Relaxed structures: MgCd4Te5

Biaxial strain was applied to MgCd4Te5 in the (001) plane. Positive strain is tensile. The atoms and the rest of the lattice relaxed, so that the only stress is the imposed one.

MgCd4Te5 (I-4m2), relaxed in HSE06 (our DFT code):
{"group": "I-4m2", "cell": {"a": 4.63, "c": 32.672}, "sites": [["Cd", "4e", 0, 0, 0.1996], ["Cd", "4e", 0, 0, 0.4011], ["Mg", "2a", 0, 0, 0], ["Te", "2c", 0, 0.5, 0.25], ["Te", "4f", 0, 0.5, 0.0483], ["Te", "4f", 0, 0.5, 0.6493]]}

MgCd4Te5 (I-4m2), relaxed in r2SCANh (our DFT code):
{"group": "I-4m2", "cell": {"a": 4.618, "c": 32.598}, "sites": [["Cd", "4e", 0, 0, 0.1997], ["Cd", "4e", 0, 0, 0.401], ["Mg", "2a", 0, 0, 0], ["Te", "2c", 0, 0.5, 0.25], ["Te", "4f", 0, 0.5, 0.0484], ["Te", "4f", 0, 0.5, 0.6493]]}

MgCd4Te5 (I-4m2), relaxed in AM05 (SIESTA):
{"group": "I-4m2", "cell": {"a": 4.632, "c": 32.654}, "sites": [["Cd", "4e", 0, 0, 0.1998], ["Cd", "4e", 0, 0, 0.4005], ["Mg", "2a", 0, 0, 0], ["Te", "2c", 0, 0.5, 0.25], ["Te", "4f", 0, 0.5, 0.0491], ["Te", "4f", 0, 0.5, 0.6497]]}

MgCd4Te5 (I-4m2), -1% biaxial strain in the (001) plane, relaxed in HSE06 (our DFT code):
{"group": "I-4m2", "cell": {"a": 4.584, "c": 33.094}, "sites": [["Cd", "4e", 0, 0, 0.1996], ["Cd", "4e", 0, 0, 0.4011], ["Mg", "2a", 0, 0, 0], ["Te", "2c", 0, 0.5, 0.25], ["Te", "4f", 0, 0.5, 0.0484], ["Te", "4f", 0, 0.5, 0.6493]]}

MgCd4Te5 (I-4m2), -1% biaxial strain in the (001) plane, relaxed in PBEsol (our DFT code):
{"group": "I-4m2", "cell": {"a": 4.542, "c": 32.743}, "sites": [["Cd", "4e", 0, 0, 0.1998], ["Cd", "4e", 0, 0, 0.4006], ["Mg", "2a", 0, 0, 0], ["Te", "2c", 0, 0.5, 0.25], ["Te", "4f", 0, 0.5, 0.0491], ["Te", "4f", 0, 0.5, 0.6496]]}

MgCd4Te5 (I-4m2), -1% biaxial strain in the (001) plane, relaxed in r2SCAN (our DFT code):
{"group": "I-4m2", "cell": {"a": 4.583, "c": 33.058}, "sites": [["Cd", "4e", 0, 0, 0.1996], ["Cd", "4e", 0, 0, 0.401], ["Mg", "2a", 0, 0, 0], ["Te", "2c", 0, 0.5, 0.25], ["Te", "4f", 0, 0.5, 0.0484], ["Te", "4f", 0, 0.5, 0.6493]]}

MgCd4Te5 (I-4m2), -1% biaxial strain in the (001) plane, relaxed in r2SCANh (our DFT code):
{"group": "I-4m2", "cell": {"a": 4.572, "c": 33.033}, "sites": [["Cd", "4e", 0, 0, 0.1997], ["Cd", "4e", 0, 0, 0.401], ["Mg", "2a", 0, 0, 0], ["Te", "2c", 0, 0.5, 0.25], ["Te", "4f", 0, 0.5, 0.0484], ["Te", "4f", 0, 0.5, 0.6493]]}

MgCd4Te5 (I-4m2), -1% biaxial strain in the (001) plane, relaxed in AM05 (SIESTA):
{"group": "I-4m2", "cell": {"a": 4.586, "c": 33.085}, "sites": [["Cd", "4e", 0, 0, 0.1998], ["Cd", "4e", 0, 0, 0.4004], ["Mg", "2a", 0, 0, 0], ["Te", "2c", 0, 0.5, 0.25], ["Te", "4f", 0, 0.5, 0.0491], ["Te", "4f", 0, 0.5, 0.6497]]}

MgCd4Te5 (I-4m2), -2% biaxial strain in the (001) plane, relaxed in HSE06 (our DFT code):
{"group": "I-4m2", "cell": {"a": 4.537, "c": 33.509}, "sites": [["Cd", "4e", 0, 0, 0.1996], ["Cd", "4e", 0, 0, 0.401], ["Mg", "2a", 0, 0, 0], ["Te", "2c", 0, 0.5, 0.25], ["Te", "4f", 0, 0.5, 0.0484], ["Te", "4f", 0, 0.5, 0.6493]]}

MgCd4Te5 (I-4m2), -2% biaxial strain in the (001) plane, relaxed in PBEsol (our DFT code):
{"group": "I-4m2", "cell": {"a": 4.496, "c": 33.174}, "sites": [["Cd", "4e", 0, 0, 0.1998], ["Cd", "4e", 0, 0, 0.4005], ["Mg", "2a", 0, 0, 0], ["Te", "2c", 0, 0.5, 0.25], ["Te", "4f", 0, 0.5, 0.0491], ["Te", "4f", 0, 0.5, 0.6496]]}

MgCd4Te5 (I-4m2), -2% biaxial strain in the (001) plane, relaxed in r2SCAN (our DFT code):
{"group": "I-4m2", "cell": {"a": 4.537, "c": 33.486}, "sites": [["Cd", "4e", 0, 0, 0.1997], ["Cd", "4e", 0, 0, 0.401], ["Mg", "2a", 0, 0, 0], ["Te", "2c", 0, 0.5, 0.25], ["Te", "4f", 0, 0.5, 0.0484], ["Te", "4f", 0, 0.5, 0.6493]]}

MgCd4Te5 (I-4m2), -2% biaxial strain in the (001) plane, relaxed in r2SCANh (our DFT code):
{"group": "I-4m2", "cell": {"a": 4.526, "c": 33.458}, "sites": [["Cd", "4e", 0, 0, 0.1997], ["Cd", "4e", 0, 0, 0.401], ["Mg", "2a", 0, 0, 0], ["Te", "2c", 0, 0.5, 0.25], ["Te", "4f", 0, 0.5, 0.0485], ["Te", "4f", 0, 0.5, 0.6493]]}

MgCd4Te5 (I-4m2), -2% biaxial strain in the (001) plane, relaxed in AM05 (SIESTA):
{"group": "I-4m2", "cell": {"a": 4.539, "c": 33.512}, "sites": [["Cd", "4e", 0, 0, 0.1998], ["Cd", "4e", 0, 0, 0.4004], ["Mg", "2a", 0, 0, 0], ["Te", "2c", 0, 0.5, 0.25], ["Te", "4f", 0, 0.5, 0.0491], ["Te", "4f", 0, 0.5, 0.6497]]}

MgCd4Te5 (I-4m2), -3% biaxial strain in the (001) plane, relaxed in HSE06 (our DFT code):
{"group": "I-4m2", "cell": {"a": 4.491, "c": 33.921}, "sites": [["Cd", "4e", 0, 0, 0.1996], ["Cd", "4e", 0, 0, 0.401], ["Mg", "2a", 0, 0, 0], ["Te", "2c", 0, 0.5, 0.25], ["Te", "4f", 0, 0.5, 0.0485], ["Te", "4f", 0, 0.5, 0.6493]]}

MgCd4Te5 (I-4m2), -3% biaxial strain in the (001) plane, relaxed in PBEsol (our DFT code):
{"group": "I-4m2", "cell": {"a": 4.45, "c": 33.597}, "sites": [["Cd", "4e", 0, 0, 0.1998], ["Cd", "4e", 0, 0, 0.4005], ["Mg", "2a", 0, 0, 0], ["Te", "2c", 0, 0.5, 0.25], ["Te", "4f", 0, 0.5, 0.0491], ["Te", "4f", 0, 0.5, 0.6496]]}

MgCd4Te5 (I-4m2), -3% biaxial strain in the (001) plane, relaxed in r2SCAN (our DFT code):
{"group": "I-4m2", "cell": {"a": 4.49, "c": 33.907}, "sites": [["Cd", "4e", 0, 0, 0.1997], ["Cd", "4e", 0, 0, 0.401], ["Mg", "2a", 0, 0, 0], ["Te", "2c", 0, 0.5, 0.25], ["Te", "4f", 0, 0.5, 0.0485], ["Te", "4f", 0, 0.5, 0.6493]]}

MgCd4Te5 (I-4m2), -3% biaxial strain in the (001) plane, relaxed in r2SCANh (our DFT code):
{"group": "I-4m2", "cell": {"a": 4.479, "c": 33.877}, "sites": [["Cd", "4e", 0, 0, 0.1997], ["Cd", "4e", 0, 0, 0.401], ["Mg", "2a", 0, 0, 0], ["Te", "2c", 0, 0.5, 0.25], ["Te", "4f", 0, 0.5, 0.0485], ["Te", "4f", 0, 0.5, 0.6494]]}

MgCd4Te5 (I-4m2), -3% biaxial strain in the (001) plane, relaxed in AM05 (SIESTA):
{"group": "I-4m2", "cell": {"a": 4.493, "c": 33.928}, "sites": [["Cd", "4e", 0, 0, 0.1998], ["Cd", "4e", 0, 0, 0.4005], ["Mg", "2a", 0, 0, 0], ["Te", "2c", 0, 0.5, 0.25], ["Te", "4f", 0, 0.5, 0.0491], ["Te", "4f", 0, 0.5, 0.6497]]}

MgCd4Te5 (I-4m2), -3% biaxial strain in the (001) plane, other dimensions held, relaxed in HSE06 (our DFT code):
{"group": "I-4m2", "cell": {"a": 4.491, "c": 32.67}, "sites": [["Cd", "4e", 0, 0, 0.1996], ["Cd", "4e", 0, 0, 0.4012], ["Mg", "2a", 0, 0, 0], ["Te", "2c", 0, 0.5, 0.25], ["Te", "4f", 0, 0.5, 0.0481], ["Te", "4f", 0, 0.5, 0.6492]]}

MgCd4Te5 (I-4m2), -3% biaxial strain in the (001) plane, other dimensions held, relaxed in PBEsol (our DFT code):
{"group": "I-4m2", "cell": {"a": 4.45, "c": 32.305}, "sites": [["Cd", "4e", 0, 0, 0.1997], ["Cd", "4e", 0, 0, 0.4008], ["Mg", "2a", 0, 0, 0], ["Te", "2c", 0, 0.5, 0.25], ["Te", "4f", 0, 0.5, 0.0487], ["Te", "4f", 0, 0.5, 0.6495]]}

MgCd4Te5 (I-4m2), -3% biaxial strain in the (001) plane, other dimensions held, relaxed in r2SCAN (our DFT code):
{"group": "I-4m2", "cell": {"a": 4.49, "c": 32.625}, "sites": [["Cd", "4e", 0, 0, 0.1996], ["Cd", "4e", 0, 0, 0.4012], ["Mg", "2a", 0, 0, 0], ["Te", "2c", 0, 0.5, 0.25], ["Te", "4f", 0, 0.5, 0.0481], ["Te", "4f", 0, 0.5, 0.6492]]}

MgCd4Te5 (I-4m2), -3% biaxial strain in the (001) plane, other dimensions held, relaxed in r2SCANh (our DFT code):
{"group": "I-4m2", "cell": {"a": 4.479, "c": 32.599}, "sites": [["Cd", "4e", 0, 0, 0.1996], ["Cd", "4e", 0, 0, 0.4012], ["Mg", "2a", 0, 0, 0], ["Te", "2c", 0, 0.5, 0.25], ["Te", "4f", 0, 0.5, 0.0482], ["Te", "4f", 0, 0.5, 0.6492]]}

MgCd4Te5 (I-4m2), -3% biaxial strain in the (001) plane, other dimensions held, relaxed in AM05 (SIESTA):
{"group": "I-4m2", "cell": {"a": 4.493, "c": 32.652}, "sites": [["Cd", "4e", 0, 0, 0.1998], ["Cd", "4e", 0, 0, 0.4007], ["Mg", "2a", 0, 0, 0], ["Te", "2c", 0, 0.5, 0.25], ["Te", "4f", 0, 0.5, 0.0488], ["Te", "4f", 0, 0.5, 0.6495]]}
